Relaxed structures from a DFT study of an O vacancy near the interface of amorphous Al2O3 on amorphous InGa3Zn2O8

They can include metastable forms and reference structures, such as a clean host or a free molecule. Learned potentials proposed many of the starting structures, and made any amorphous part.

A periodic cell (Al52Ga30In10O157Zn20, charge +1, net moment 1 μB), relaxed in r2SCAN:
269
Lattice="11 0 0 0 11 0 0 0 25.3497" pbc="T T T"
Ga 8.38 3.909 0.231
O 7.874 9.395 0.224
O 0.295 9.915 0.289
In 2.525 3.903 0.442
Zn 7.564 0.35 0.717
Zn 3.624 0.676 0.677
O 5.615 7.194 0.724
Ga 9.59 9.106 0.928
Ga 5.55 5.238 0.968
Ga 3.443 7.338 1.005
O 5.785 3.201 1.208
O 3.691 5.468 1.17
O 8.956 5.465 1.17
O 1.522 7.733 1.207
In 10.987 6.198 1.252
O 8.983 2.826 1.622
O 2.991 2.282 1.674
Zn 10.923 2.874 1.693
O 3.287 10.11 1.731
O 0.368 0.994 1.774
Zn 1.437 9.708 1.916
O 8.976 10.567 2.139
O 6.257 0.358 2.177
O 0.791 4.464 2.316
O 9.854 7.809 2.323
Ga 6.015 2.101 2.62
O 5.998 5.503 2.81
Zn 8.297 6.414 2.761
O 3.927 7.814 2.78
O 7.246 7.997 3.106
Ga 10.282 0.387 3.158
Zn 8.664 3.696 3.268
Ga 5.613 7.279 3.342
Ga 2.791 1.994 3.45
Ga 3.834 9.862 3.453
In 7.263 10.012 3.454
O 0.357 9.832 3.609
O 4.614 2.539 3.858
O 7.257 2.472 3.935
Zn 4.73 4.578 3.885
O 0.899 6.708 3.873
Ga 10.677 8.079 3.966
O 2.837 0.333 4.146
Ga 1.234 4.801 4.075
O 9.984 1.844 4.297
O 8.698 5.251 4.313
Zn 2.752 7.126 4.271
O 5.398 9.75 4.4
O 1.727 2.938 4.574
O 3.071 5.213 4.674
O 8.605 10.676 4.934
O 2.916 8.887 5.02
Zn 1.577 10.324 5.143
Ga 8.272 1.523 5.197
O 5.159 7.196 5.17
Ga 5.43 2.452 5.559
O 5.844 4.259 5.624
O 10.002 7.998 5.648
O 0.475 4.684 5.817
Zn 10.652 2.901 5.863
Ga 4.575 8.812 5.959
O 6.601 1.147 6.088
In 7.752 4.984 6.191
Zn 4.734 5.845 6.413
O 8.699 2.87 6.497
In 2.393 3.837 6.518
Zn 10.682 6.301 6.568
O 3.991 2.405 6.731
In 9.062 9.56 6.684
O 0.51 10.264 6.702
O 4.466 10.409 6.973
O 7.032 9.149 7.213
Ga 6.243 10.795 7.316
O 0.9 2.45 7.444
O 9.113 5.755 7.489
O 1.235 7.013 7.516
Zn 1.448 0.582 7.734
O 3.576 5.06 7.746
O 6.246 5.976 7.676
O 4.143 7.995 7.763
Ga 0.773 8.714 7.788
O 8.816 0.255 8.037
Ga 4.373 1.872 8.441
In 7.975 2.189 8.459
O 10.033 8.877 8.532
Ga 3.784 9.736 8.641
O 6.063 1.119 8.668
Zn 2.803 6.661 8.709
In 6.104 7.795 8.765
O 3.07 0.695 8.88
Ga 5.37 4.792 8.939
O 1.968 9.467 8.914
O 7.053 3.954 9.107
Ga 0.307 2.72 9.21
Zn 8.704 5.07 9.212
O 9.583 3.197 9.536
O 5.377 9.632 9.63
O 0.188 0.858 9.701
O 4.43 3.249 9.651
Ga 9.555 10.872 9.728
O 1.54 3.949 9.841
O 4.734 6.233 9.985
Ga 9.392 7.908 9.966
O 7.657 7.375 10.057
Zn 1.813 10.995 10.337
Zn 6.264 0.158 10.471
O 8.169 0.928 10.537
O 9.873 6.195 10.457
O 1.927 6.888 10.612
Ga 3.021 3.335 10.815
O 9.759 9.473 11.025
In 0.612 5.38 11.189
O 2.85 9.781 11.34
O 2.402 1.737 11.512
In 9.038 2.515 11.665
Zn 7.9 6.178 11.714
Ga 4.413 6.21 11.797
Ga 2.088 8.245 11.864
O 5.339 0.809 12.036
O 10.907 3.517 12.009
O 3.549 4.528 12.133
O 8.123 4.329 12.22
Zn 3.603 0.165 12.451
O 6.079 6.667 12.465
Ga 1.053 1.579 12.806
O 10.271 1.105 12.884
O 3.472 7.458 12.862
O 8.511 7.786 12.945
Ga 9.799 9.134 12.877
O 0.555 8.336 13.045
O 0.5 5.654 13.378
O 1.947 0.104 13.516
Ga 6.749 8.064 13.474
Ga 6.305 0.923 13.589
O 7.9 1.963 13.657
Al 10.99 4.026 13.724
Zn 4.085 3.778 13.842
O 6.83 9.959 13.774
Al 7.767 3.965 13.921
O 1.29 2.875 14.077
O 5.967 3.99 14.101
Al 0.543 7.1 14.346
O 9.644 10.056 14.5
Ga 9.487 1.056 14.642
O 9.495 3.803 14.616
Al 3.698 7.496 14.648
O 7.642 5.628 14.854
O 4.029 5.711 14.879
O 5.732 7.486 15.012
Al 5.834 5.53 15.075
O 3.406 9.282 15.056
Al 2.074 10.528 15.135
O 2.014 6.938 15.28
O 10.239 7.368 15.498
Al 7.351 10.023 15.466
O 3.177 3.529 15.61
Al 2.39 5.237 15.722
Al 1.488 2.547 15.854
O 8.19 0.444 16.001
O 2.383 1.008 16.041
O 10.621 1.92 16.007
Al 8.627 6.631 15.983
O 8.158 8.528 16.048
O 0.769 9.717 16.036
O 0.807 4.355 16.101
Al 10.055 9.092 16.054
Al 9.87 3.611 16.433
O 5.873 9.769 16.396
Al 4.193 9.466 16.632
O 5.71 4.591 16.724
Al 6.29 8.055 16.903
O 8.068 2.982 16.961
Al 4.196 3.81 17.04
O 9.152 5.208 16.98
O 7.159 6.529 17.229
O 4.383 7.769 17.17
Al 7.385 4.604 17.381
Al 7.971 1.323 17.526
O 2.926 5.229 17.522
O 3.06 10.267 17.604
O 4.35 2.303 17.839
O 1.663 2.589 17.791
Al 1.321 9.667 17.758
Al 2.815 1.098 17.92
O 10.333 9.16 18.064
O 10.425 3.49 18.249
Al 3.109 7.012 18.153
O 1.621 7.978 18.163
O 6.542 0.663 18.325
Al 1.248 4.329 18.279
O 9.417 0.869 18.5
Al 0.008 1.81 18.527
O 0.313 5.783 18.543
O 6.917 8.604 18.515
O 1.025 0.236 18.564
Al 9.614 5.11 18.949
Al 10.962 7.474 18.94
Al 7.475 6.96 19.026
O 7.678 4.858 19.125
O 9.214 6.951 19.116
Al 5.245 1.641 19.269
Al 9.56 10.287 19.338
Al 6.467 10.133 19.424
O 3.533 0.94 19.655
O 4.838 9.389 19.712
O 3.615 6.785 19.784
O 2.008 4.269 20.021
O 6.12 6.5 20.097
O 0.592 1.914 20.235
O 6.129 2.973 20.152
O 8.073 10.126 20.233
Al 1.101 0.173 20.473
Al 6.32 4.758 20.54
O 2.217 9.762 20.578
O 5.847 0.531 20.659
O 9.945 4.762 20.67
O 0.378 7.533 20.654
Al 5.059 7.869 20.682
Al 3.882 10.497 20.702
Al 3.06 5.5 20.831
O 10.559 10.338 20.758
Al 1.415 3.065 21.224
O 4.498 4.623 21.382
Al 6.712 1.876 21.511
Al 0.179 5.875 21.545
Al 1.867 8.182 21.557
O 6.394 8.614 21.651
O 1.933 6.257 21.945
O 3.713 8.222 21.899
Al 7.741 9.618 21.911
O 8.393 2.382 21.99
O 7.336 4.924 22.047
O 2.8 2.479 22.232
Al 9.027 4.26 22.154
O 1.13 0.423 22.265
O 0.517 3.99 22.398
O 4.024 10.96 22.492
Al 10.749 10.202 22.595
Al 4.241 3.428 22.669
O 9.227 9.084 22.723
O 9.905 6.081 22.761
O 7.231 0.133 22.875
O 5.742 2.507 22.859
O 0.938 8.851 23.044
Al 2.591 0.862 23.05
O 5.112 6.406 23.416
Al 8.567 1.39 23.481
Al 6.687 5.786 23.464
Al 4.31 7.919 23.507
Al 5.491 10.822 23.534
Al 9.345 7.502 23.562
O 10.067 0.5 23.881
O 9.356 3.813 23.957
Al 0.122 3.985 24.083
O 7.682 7.132 24.065
O 5.468 9.163 24.162
O 4.109 3.506 24.428
O 2.971 8.017 24.646
O 2.175 0.575 24.701
Al 5.776 2.627 24.774
O 6.708 4.593 24.838
Al 1.146 8.405 24.796
O 5.199 0.89 24.904
O 7.613 1.95 24.878
O 0.993 5.191 25.005
O 10.36 7.723 24.999
O 0.58 2.613 25.098
Al 6.664 8.214 25.082
Al 0.47 0.768 25.246

A periodic cell (Al52Ga30In10O157Zn20, charge +1, net moment 1 μB), relaxed in r2SCAN:
269
Lattice="11 0 0 0 11 0 0 0 25.3497" pbc="T T T"
Ga 8.392 3.918 0.227
O 7.894 9.407 0.208
O 0.308 9.921 0.286
In 2.533 3.901 0.447
Zn 7.582 0.358 0.729
Zn 3.638 0.673 0.676
O 5.622 7.192 0.699
Ga 9.603 9.111 0.922
Ga 5.556 5.232 0.957
Ga 3.463 7.341 0.989
O 5.8 3.198 1.203
O 3.701 5.471 1.158
O 8.977 5.472 1.156
O 1.541 7.737 1.193
In 0.01 6.204 1.26
O 8.985 2.832 1.618
O 3.008 2.278 1.674
Zn 10.921 2.879 1.692
O 3.296 10.109 1.726
O 0.385 1.002 1.761
Zn 1.449 9.687 1.918
O 8.981 10.565 2.149
O 6.262 0.349 2.175
O 0.819 4.455 2.3
O 9.857 7.814 2.309
Ga 5.998 2.09 2.615
Zn 8.304 6.425 2.738
O 6.001 5.493 2.796
O 3.937 7.812 2.765
Ga 10.309 0.384 3.135
O 7.239 8.003 3.067
Zn 8.642 3.701 3.26
Ga 5.618 7.267 3.328
Ga 2.779 1.988 3.449
Ga 3.836 9.868 3.451
In 7.268 10.007 3.47
O 0.354 9.819 3.599
O 0.877 6.7 3.835
O 4.605 2.53 3.856
O 7.244 2.463 3.927
Zn 4.72 4.578 3.873
Ga 10.651 8.072 3.973
O 2.817 0.326 4.142
Ga 1.229 4.797 4.069
Zn 2.73 7.122 4.229
O 9.98 1.821 4.274
O 8.685 5.263 4.293
O 5.395 9.769 4.411
O 1.712 2.931 4.573
O 3.061 5.218 4.663
O 2.909 8.875 4.991
O 8.562 10.667 5.005
Zn 1.56 10.3 5.139
Ga 8.268 1.519 5.168
O 5.185 7.188 5.154
Ga 5.406 2.465 5.564
O 5.824 4.264 5.611
O 9.967 7.991 5.648
Zn 10.664 2.88 5.834
O 0.46 4.678 5.805
Ga 4.564 8.789 5.936
O 6.609 1.206 6.158
In 7.731 5.016 6.164
Zn 4.707 5.854 6.402
O 8.717 2.864 6.455
In 2.36 3.841 6.531
Zn 10.66 6.294 6.571
O 3.952 2.392 6.72
O 0.476 10.249 6.701
In 9.041 9.561 6.755
O 4.417 10.395 6.952
O 6.997 9.159 7.225
Ga 6.186 10.791 7.291
O 0.851 2.422 7.468
O 9.113 5.691 7.495
O 1.254 6.985 7.468
Zn 1.469 0.576 7.656
O 6.238 5.965 7.66
O 4.117 7.956 7.708
O 3.576 5.042 7.75
Ga 0.745 8.672 7.771
O 8.717 0.236 8.325
In 7.914 2.213 8.336
Ga 4.311 1.869 8.437
O 10.011 8.736 8.478
Ga 3.715 9.675 8.591
O 6.006 1.096 8.683
Zn 2.775 6.636 8.71
In 6.087 7.767 8.756
O 3.017 0.669 8.859
Ga 5.332 4.777 8.918
O 1.917 9.428 8.919
O 7.015 3.93 9.094
Ga 0.265 2.669 9.242
Zn 8.678 5.025 9.213
O 9.506 3.102 9.588
O 5.257 9.537 9.623
O 4.397 3.236 9.651
O 0.094 0.882 9.928
O 1.489 3.925 9.859
Ga 9.378 7.866 9.95
O 4.722 6.228 9.972
Ga 9.444 10.923 10.007
O 7.63 7.388 10.081
Zn 1.761 10.962 10.319
Zn 5.994 0.106 10.383
O 9.828 6.142 10.482
O 1.91 6.878 10.616
Ga 2.991 3.336 10.821
O 7.989 0.713 11.094
O 9.788 9.401 11.057
In 0.599 5.377 11.229
O 2.837 9.785 11.333
O 2.448 1.715 11.515
In 9.136 2.585 11.706
Zn 7.916 6.138 11.695
Ga 4.421 6.206 11.787
Ga 2.1 8.239 11.857
O 5.349 0.743 12.1
O 10.964 3.541 12.113
O 3.553 4.53 12.13
O 8.088 4.295 12.249
Zn 3.6 0.14 12.473
O 6.096 6.623 12.467
Ga 7.011 0.602 12.812
Ga 1.073 1.568 12.776
O 10.293 1.1 12.912
O 3.496 7.463 12.857
Ga 9.84 9.078 12.912
O 8.56 7.721 12.984
O 0.596 8.343 13.083
O 0.532 5.677 13.402
O 1.949 0.086 13.521
Ga 6.803 7.993 13.475
O 7.936 1.91 13.715
O 6.934 9.935 13.719
Zn 4.103 3.784 13.826
Al 0.098 4.048 13.881
Al 7.764 3.929 13.953
O 1.374 2.811 14.066
O 5.973 3.963 14.155
Al 0.581 7.11 14.379
O 9.652 10.048 14.518
O 9.502 3.747 14.624
Al 3.724 7.508 14.64
Ga 9.553 1.075 14.685
O 7.659 5.608 14.877
O 4.051 5.724 14.884
O 5.767 7.492 15.002
Al 5.848 5.52 15.091
O 3.441 9.295 15.052
Al 2.1 10.53 15.136
O 2.053 6.964 15.309
Al 7.409 10.045 15.435
O 10.269 7.377 15.528
O 3.204 3.544 15.616
Al 2.411 5.248 15.709
Al 1.547 2.547 15.839
O 0.783 4.373 15.873
O 8.241 0.445 16.023
O 2.43 1.007 16.049
Al 8.654 6.632 15.983
O 8.168 8.528 16.036
O 0.798 9.728 16.044
O 10.677 1.921 16.06
Al 10.084 9.101 16.076
O 5.911 9.791 16.339
Al 9.886 3.615 16.437
Al 4.235 9.479 16.623
O 5.72 4.614 16.758
Al 6.343 8.08 16.881
O 8.092 2.991 16.978
Al 4.21 3.819 17.049
O 9.181 5.214 16.984
O 7.191 6.542 17.232
O 4.425 7.785 17.166
Al 7.407 4.618 17.387
Al 7.991 1.33 17.535
O 2.911 5.23 17.523
O 3.106 10.271 17.61
O 4.38 2.309 17.841
O 1.708 2.643 17.764
Al 1.365 9.681 17.759
Al 2.85 1.108 17.917
Al 3.14 7.026 18.143
O 10.359 9.178 18.066
O 10.478 3.515 18.237
O 1.651 7.992 18.166
O 6.56 0.668 18.324
Al 1.305 4.332 18.393
O 1.069 0.264 18.541
O 9.443 0.887 18.506
Al 0.036 1.821 18.484
O 0.355 5.789 18.535
O 6.949 8.629 18.503
Al 9.642 5.125 18.94
Al 10.996 7.486 18.935
Al 7.505 6.981 19.02
O 7.712 4.871 19.128
O 9.248 6.965 19.102
Al 5.271 1.652 19.273
Al 9.583 10.304 19.337
Al 6.491 10.144 19.429
O 3.554 0.955 19.657
O 4.862 9.399 19.705
O 3.642 6.784 19.775
O 6.158 2.983 20.15
O 2.05 4.276 20.07
O 6.151 6.515 20.092
O 0.629 1.941 20.201
O 8.1 10.142 20.233
Al 1.131 0.199 20.458
Al 6.353 4.77 20.537
O 0.406 7.542 20.65
O 2.237 9.778 20.566
O 5.87 0.542 20.659
O 9.98 4.776 20.66
Al 5.087 7.88 20.676
O 10.593 10.359 20.746
Al 3.906 10.506 20.697
Al 3.1 5.525 20.859
Al 1.433 3.055 21.253
O 4.533 4.632 21.386
Al 6.739 1.885 21.512
Al 0.203 5.889 21.548
Al 1.888 8.203 21.555
O 6.42 8.634 21.636
O 3.735 8.233 21.887
Al 7.767 9.633 21.911
O 8.42 2.391 21.986
O 7.367 4.933 22.043
O 1.955 6.275 21.956
Al 9.059 4.271 22.15
O 1.154 0.459 22.247
O 2.829 2.49 22.242
O 0.524 3.992 22.403
O 4.046 10.964 22.486
Al 10.774 10.225 22.585
Al 4.27 3.438 22.674
O 9.255 9.095 22.711
O 9.922 6.091 22.753
O 7.253 0.145 22.869
O 5.766 2.513 22.858
Al 2.618 0.868 23.05
O 0.965 8.879 23.036
O 5.134 6.416 23.385
Al 8.59 1.403 23.48
Al 6.708 5.793 23.459
Al 4.331 7.927 23.498
Al 5.513 10.829 23.529
Al 9.363 7.513 23.557
O 10.092 0.511 23.869
O 9.371 3.819 23.954
Al 0.136 3.991 24.091
O 7.7 7.143 24.058
O 5.49 9.169 24.151
O 4.13 3.515 24.431
O 2.987 8.023 24.631
O 2.192 0.572 24.694
Al 5.793 2.627 24.774
O 6.722 4.599 24.831
Al 1.162 8.414 24.788
O 5.209 0.894 24.896
O 7.629 1.951 24.875
O 1.009 5.199 25.002
O 10.382 7.73 24.987
O 0.598 2.617 25.095
Al 6.683 8.222 25.079
Al 0.491 0.772 25.243

A periodic cell (Al52Ga30In10O157Zn20), relaxed in r2SCAN:
269
Lattice="11 0 0 0 11 0 0 0 25.3497" pbc="T T T"
Ga 8.382 3.91 0.234
O 7.87 9.389 0.226
O 0.294 9.911 0.286
In 2.522 3.895 0.449
Zn 7.564 0.347 0.719
Zn 3.622 0.664 0.675
O 5.614 7.193 0.734
Ga 9.588 9.1 0.93
Ga 5.547 5.235 0.976
Ga 3.442 7.335 1.006
O 5.778 3.194 1.21
O 3.688 5.465 1.164
O 8.962 5.463 1.175
O 1.52 7.73 1.206
In 10.993 6.192 1.261
O 8.985 2.82 1.617
O 2.99 2.268 1.676
Zn 10.924 2.86 1.695
O 3.288 10.09 1.72
O 0.362 0.98 1.778
Zn 1.432 9.713 1.917
O 8.977 10.563 2.135
O 6.258 0.351 2.18
O 0.8 4.446 2.314
O 9.856 7.805 2.323
Ga 6.017 2.096 2.624
O 5.993 5.497 2.817
Zn 8.299 6.398 2.772
O 3.923 7.797 2.785
O 7.251 7.982 3.111
Ga 10.276 0.377 3.175
Zn 8.687 3.671 3.28
Ga 5.614 7.275 3.357
Ga 3.832 9.832 3.445
Ga 2.8 1.981 3.455
In 7.266 10.001 3.456
O 0.363 9.825 3.614
O 4.619 2.527 3.864
O 7.268 2.461 3.927
Zn 4.741 4.569 3.911
O 0.895 6.688 3.856
Ga 10.684 8.069 3.965
O 2.848 0.312 4.135
Ga 1.236 4.777 4.079
O 9.981 1.851 4.301
O 8.694 5.232 4.318
Zn 2.745 7.104 4.279
O 5.4 9.698 4.381
O 1.734 2.919 4.579
O 3.067 5.197 4.671
O 8.636 10.665 4.914
O 2.919 8.866 5.019
Ga 8.262 1.505 5.2
O 5.16 7.161 5.184
Zn 1.595 10.317 5.153
Ga 5.42 2.422 5.576
O 5.842 4.231 5.639
O 9.999 7.981 5.64
O 0.467 4.667 5.813
Zn 10.635 2.891 5.898
O 6.582 1.087 6.04
Ga 4.578 8.781 5.965
In 7.746 4.96 6.199
Zn 4.727 5.826 6.448
O 8.679 2.847 6.505
In 2.386 3.819 6.534
Zn 10.683 6.291 6.578
O 3.987 2.386 6.746
In 9.069 9.545 6.682
O 0.529 10.25 6.704
O 4.464 10.381 6.959
O 7.036 9.126 7.186
Ga 6.24 10.768 7.325
O 0.9 2.45 7.461
O 9.113 5.729 7.484
O 1.248 7.001 7.5
O 6.241 5.942 7.704
Zn 1.43 0.571 7.772
O 3.556 5.046 7.757
O 4.145 7.965 7.774
Ga 0.792 8.699 7.796
O 8.838 0.241 8.019
Ga 4.381 1.86 8.463
In 7.996 2.175 8.489
O 10.047 8.859 8.515
O 6.081 1.119 8.64
Ga 3.789 9.724 8.642
Zn 2.799 6.633 8.741
In 6.107 7.773 8.774
O 3.087 0.667 8.878
O 1.977 9.448 8.932
Ga 5.393 4.77 8.998
O 7.078 3.941 9.15
Zn 8.725 5.065 9.229
Ga 0.339 2.722 9.25
O 9.61 3.196 9.534
O 5.417 9.635 9.572
O 0.224 0.841 9.677
O 4.434 3.234 9.665
Ga 9.582 10.876 9.717
O 1.579 3.95 9.864
O 4.735 6.181 10.048
O 7.676 7.378 10.042
Ga 9.411 7.914 9.967
O 9.906 6.202 10.417
Zn 1.853 10.99 10.368
Zn 6.297 0.137 10.483
O 8.2 0.944 10.498
O 1.92 6.893 10.605
Ga 3.05 3.326 10.874
O 9.775 9.483 11.011
In 0.619 5.382 11.19
O 2.899 9.768 11.357
O 2.366 1.722 11.499
In 9.008 2.526 11.681
Zn 7.901 6.219 11.717
O 5.35 0.826 11.95
Ga 4.441 6.11 11.89
Ga 2.121 8.233 11.872
O 10.909 3.517 11.993
O 3.62 4.423 12.239
O 8.182 4.388 12.207
Zn 3.639 0.174 12.474
O 6.095 6.689 12.472
Ga 1.038 1.577 12.816
O 10.243 1.131 12.88
O 3.47 7.413 12.877
O 8.531 7.786 12.926
Ga 9.797 9.142 12.872
O 0.562 8.342 13.037
O 0.503 5.66 13.376
O 1.932 0.097 13.502
Ga 6.748 8.1 13.463
Ga 5.981 1.382 13.624
O 7.852 2.063 13.644
Al 10.987 4.032 13.699
O 6.776 9.919 13.734
Zn 4.263 3.329 13.892
Al 7.802 4.042 13.91
O 6.01 4.121 14.024
O 1.262 2.875 14.088
Al 0.538 7.11 14.344
O 9.637 10.085 14.48
Ga 9.418 1.096 14.615
O 9.514 3.852 14.623
Al 3.691 7.498 14.665
O 4.033 5.744 14.931
O 7.66 5.673 14.869
O 5.738 7.503 15.028
Al 5.824 5.575 15.055
O 3.382 9.286 15.059
Al 2.054 10.534 15.124
O 1.997 6.94 15.285
Al 7.296 10.06 15.386
O 10.231 7.397 15.494
O 3.183 3.522 15.608
Al 2.428 5.232 15.678
Al 1.481 2.555 15.857
O 8.142 0.474 15.961
O 2.361 1.008 16.041
O 10.593 1.935 16.006
Al 8.628 6.667 15.99
O 8.145 8.575 16.044
Al 10.026 9.125 16.03
O 0.748 9.734 16.035
O 0.835 4.363 16.148
Al 9.865 3.625 16.433
O 5.858 9.806 16.393
Al 4.184 9.485 16.625
O 5.724 4.593 16.704
Al 6.299 8.089 16.876
O 8.07 3.002 16.959
Al 4.202 3.832 17.027
O 9.156 5.232 16.989
O 7.16 6.556 17.235
O 4.383 7.799 17.18
Al 7.388 4.628 17.366
Al 7.964 1.335 17.498
O 2.935 5.237 17.517
O 3.053 10.28 17.611
Al 1.31 9.676 17.75
O 4.343 2.326 17.842
O 1.649 2.582 17.798
Al 2.81 1.11 17.913
Al 3.107 7.02 18.137
O 10.325 9.167 18.072
Al 1.241 4.349 18.222
O 1.617 7.99 18.164
O 6.539 0.689 18.325
O 10.416 3.501 18.25
O 9.403 0.872 18.487
Al 0.001 1.819 18.519
O 6.912 8.631 18.508
O 1.01 0.235 18.573
O 0.309 5.797 18.553
Al 9.609 5.122 18.943
Al 10.955 7.491 18.933
Al 7.469 6.987 19.015
O 7.67 4.869 19.119
O 9.207 6.965 19.127
Al 5.24 1.663 19.263
Al 9.551 10.295 19.334
Al 6.464 10.158 19.407
O 3.531 0.956 19.653
O 4.844 9.408 19.727
O 3.61 6.799 19.776
O 2.002 4.275 20.005
O 6.121 6.519 20.097
O 0.575 1.917 20.237
O 6.122 2.994 20.153
O 8.062 10.132 20.237
Al 1.087 0.178 20.471
Al 6.328 4.777 20.527
O 2.216 9.774 20.587
O 5.846 0.554 20.659
O 9.936 4.771 20.667
O 0.371 7.551 20.652
Al 5.053 7.88 20.679
Al 3.877 10.518 20.697
Al 3.051 5.505 20.809
O 10.545 10.345 20.761
Al 1.407 3.077 21.207
O 4.49 4.638 21.382
Al 6.704 1.9 21.504
Al 0.17 5.889 21.526
Al 1.865 8.187 21.552
O 6.382 8.609 21.678
O 1.923 6.257 21.931
O 3.707 8.215 21.902
Al 7.732 9.615 21.91
O 8.387 2.383 21.997
O 7.335 4.928 22.047
O 2.792 2.487 22.226
Al 9.032 4.267 22.155
O 1.121 0.424 22.268
O 0.503 3.984 22.394
O 4.02 10.967 22.492
Al 10.743 10.2 22.592
Al 4.232 3.438 22.665
O 9.22 9.083 22.723
O 9.905 6.088 22.755
O 7.226 0.122 22.885
O 5.736 2.518 22.859
Al 2.584 0.87 23.046
O 0.934 8.85 23.044
O 5.11 6.401 23.438
Al 8.554 1.377 23.478
Al 6.686 5.782 23.468
Al 4.308 7.915 23.507
Al 5.486 10.816 23.532
Al 9.341 7.502 23.562
O 10.058 0.496 23.884
O 9.354 3.828 23.961
Al 0.122 3.982 24.081
O 7.681 7.127 24.071
O 5.457 9.161 24.174
O 4.101 3.501 24.427
O 2.966 8.011 24.645
O 2.171 0.576 24.699
Al 5.77 2.625 24.773
O 6.707 4.591 24.845
Al 1.143 8.4 24.794
O 5.195 0.887 24.901
O 7.608 1.947 24.878
O 0.993 5.184 25.008
O 10.358 7.719 25
O 0.573 2.607 25.098
Al 6.659 8.209 25.085
Al 0.464 0.762 25.244
